Relaxed surfaces of Ga3Co4Ni4O16 (P-4m2)

Miller indices refer to the conventional cell with roughly a = 5.7 Å, c = 8.0 Å. A slab's termination, or an adsorbate's site, needn't be the most stable one. Unless it was free, the lattice is the bulk crystal's, which may come from another functional.

A (001) slab (8 Co, 6 Ga, 8 Ni and 32 O atoms), relaxed in r2SCAN:
54
Lattice="8.1386 0 0 0 8.1386 0 0 0 20.1722" pbc="T T F"
O 4.95 0.881 7.066
O 7.258 3.188 7.066
O 0.881 4.95 7.066
O 3.188 7.258 7.066
Co 3.049 1.021 7.18
O 1.182 1.182 7.203
O 2.887 2.887 7.203
Co 1.021 3.049 7.18
Co 7.118 5.09 7.18
O 5.251 5.251 7.203
O 6.957 6.957 7.203
Co 5.09 7.118 7.18
Ga 6.104 2.035 7.971
Ga 2.035 6.104 7.971
Ni 1.014 1.014 9.076
O 7.171 0.968 9.135
O 2.991 1.078 9.06
O 1.078 2.991 9.06
Ni 3.055 3.055 9.076
O 5.037 3.101 9.135
O 3.101 5.037 9.135
Ni 5.083 5.083 9.076
O 7.06 5.147 9.06
O 5.147 7.06 9.06
Ni 7.125 7.125 9.076
O 0.968 7.171 9.135
Ga 4.069 0 10.086
Ga 0 4.069 10.086
O 0.968 0.968 11.037
O 3.101 3.101 11.037
O 5.037 5.037 11.037
O 7.171 7.171 11.037
Ni 7.125 1.014 11.096
O 5.147 1.078 11.112
O 7.06 2.991 11.112
Ni 5.083 3.055 11.096
O 1.078 5.147 11.112
Ni 3.055 5.083 11.096
Ni 1.014 7.125 11.096
O 2.991 7.06 11.112
Ga 2.035 2.035 12.201
Ga 6.104 6.104 12.201
Co 5.09 1.021 12.992
O 6.957 1.182 12.969
O 5.251 2.887 12.969
Co 7.118 3.049 12.992
Co 1.021 5.09 12.992
O 2.887 5.251 12.969
O 1.182 6.957 12.969
Co 3.049 7.118 12.992
O 3.188 0.881 13.106
O 0.881 3.188 13.106
O 7.258 4.95 13.106
O 4.95 7.258 13.106

A (001) slab with OH added as an adsorbate (8 Co, 6 Ga, 1 H, 8 Ni and 33 O atoms, net moment 0.6 μB), relaxed in r2SCAN with the first 28 atoms held:
56
Lattice="8.1386 0 0 0 8.1386 0 0 0 20.1722" pbc="T T F"
O 4.95 0.881 5.816
O 7.258 3.188 5.816
O 0.881 4.95 5.816
O 3.188 7.258 5.816
Co 3.049 1.021 5.93
Co 1.021 3.049 5.93
Co 7.118 5.09 5.93
Co 5.09 7.118 5.93
O 1.182 1.182 5.953
O 2.887 2.887 5.953
O 5.251 5.251 5.953
O 6.957 6.957 5.953
Ga 6.104 2.035 6.721
Ga 2.035 6.104 6.721
Ni 1.014 1.014 7.826
O 2.991 1.078 7.81
O 1.078 2.991 7.81
Ni 3.055 3.055 7.826
Ni 5.083 5.083 7.826
O 7.06 5.147 7.81
O 5.147 7.06 7.81
Ni 7.125 7.125 7.826
O 7.171 0.968 7.885
O 5.037 3.101 7.885
O 3.101 5.037 7.885
O 0.968 7.171 7.885
Ga 4.069 0 8.836
Ga 0 4.069 8.836
O 0.985 0.974 9.781
O 3.101 3.123 9.789
Ni 5.086 3.058 9.83
O 5.036 5.032 9.789
Ni 3.057 5.1 9.834
Ni 1.041 7.125 9.813
O 7.2 7.164 9.787
Ni 7.135 1.013 9.87
O 5.142 1.094 9.854
O 7.063 2.999 9.867
O 1.084 5.147 9.851
O 2.995 7.064 9.89
Ga 2.037 2.047 10.948
Ga 6.113 6.1 10.936
O 1.176 6.966 11.645
Co 5.08 1.037 11.731
O 5.24 2.907 11.684
Co 7.11 3.058 11.747
Co 1.021 5.09 11.727
O 2.889 5.225 11.676
O 6.937 1.202 11.775
Co 3.039 7.11 11.835
O 4.939 7.28 11.774
O 3.183 0.911 11.873
O 0.877 3.198 11.853
O 7.263 4.963 11.853
O 2.909 7.012 13.58
H 2.852 7.932 13.884
